Relaxed crystal structures

LaCrSb3 (Pbcm), relaxed in PBE:
{"group": "Pbcm", "cell": {"a": 13.413, "b": 6.301, "c": 6.14}, "sites": [["La", "4d", 0.3079, 0.0031, 0.25], ["Cr", "4c", 0.9086, 0.25, 0], ["Sb", "4d", 0.0622, 0.103, 0.25], ["Sb", "4d", 0.2156, 0.5002, 0.25], ["Sb", "4c", 0.5013, 0.25, 0]]}
